Relaxed structures: GaAs/Al0.125Ga0.875As0.9375Sb0.0625 on GaAs(001)

Each layer is strained to the substrate's lattice, and an alloy is one quasirandom cell.

A superlattice of the two layers (Al3As47Ga45Sb), relaxed in r2SCAN:
96
Lattice="7.9917 0 0 0 7.9917 0 0 0 34.0817" pbc="T T T"
Ga 0.002 0.01 0.709
Ga 3.995 0 0.689
Ga 0.002 3.986 0.709
Ga 3.995 3.996 0.689
As 2.003 0.003 2.115
As 5.989 0.004 2.114
As 2.003 3.993 2.115
As 5.989 3.992 2.114
Ga 2.002 1.998 3.533
Ga 5.99 1.998 3.533
Ga 1.999 5.994 3.527
Ga 5.993 5.994 3.526
As 0 1.998 4.944
As 0 5.994 4.941
As 3.996 5.994 4.945
As 3.996 1.998 4.952
Ga 0 -0.001 6.359
Ga 0 3.996 6.359
Ga 3.996 3.997 6.363
Ga 3.996 7.99 6.363
As 5.995 -0.001 7.776
As 1.997 3.996 7.776
As 5.995 3.996 7.776
As 1.997 7.991 7.776
Ga 1.998 1.998 9.191
Ga 5.994 1.998 9.191
Ga 1.997 5.994 9.192
Ga 5.994 5.994 9.192
As 0 1.998 10.606
As 3.996 1.998 10.606
As 0 5.994 10.607
As 3.996 5.994 10.606
Ga 0 0 12.021
Ga 3.996 0 12.022
Ga 0 3.996 12.021
Ga 3.996 3.996 12.022
As 1.997 0 13.436
As 5.994 0 13.437
As 1.997 3.996 13.437
As 5.994 3.996 13.437
Ga 1.997 1.998 14.852
Ga 5.994 1.998 14.852
Ga 1.997 5.994 14.852
Ga 5.995 5.994 14.854
As 0 1.998 16.269
As 3.996 1.998 16.263
As 0.001 5.994 16.271
As 3.994 5.995 16.267
Ga 0 0 17.687
Ga 3.996 0.003 17.679
Ga 0 3.996 17.687
Ga 3.995 3.994 17.677
As 2.002 0.005 19.1
As 5.989 0.008 19.1
As 2.003 3.991 19.098
As 5.988 3.99 19.098
Ga 2 2 20.527
Al 5.993 2 20.524
Ga 2.009 5.992 20.505
Ga 5.983 5.993 20.501
As 3.998 1.998 21.948
As 7.989 1.999 21.941
As -0.001 5.999 21.893
As 3.996 5.994 21.94
Ga 0.001 4.026 23.325
Al 0.002 7.971 23.328
Ga 3.994 3.998 23.367
Ga 3.995 7.99 23.369
As 1.978 4.017 24.764
As 6.013 4.016 24.763
As 1.977 7.967 24.763
As 6.015 7.968 24.762
Ga 1.912 1.997 26.137
Ga 6.08 1.997 26.137
Ga 1.996 5.992 26.224
Ga 5.996 5.993 26.223
As 0 1.997 27.641
Sb 3.996 2 27.649
As 0.001 5.994 27.647
As 3.995 5.993 27.652
Ga 0 4 29.071
Ga 0 7.987 29.071
Ga 3.996 4.087 29.159
Ga 3.996 7.902 29.157
As 1.977 4.015 30.532
As 6.015 4.012 30.532
As 1.978 7.973 30.532
As 6.015 7.975 30.532
Ga 1.997 1.998 31.933
Al 5.995 1.998 31.93
Ga 1.972 5.994 31.967
Ga 6.021 5.994 31.963
As 3.998 1.998 33.347
As 7.99 1.998 33.354
As 0 5.994 33.401
As 3.997 5.994 33.352
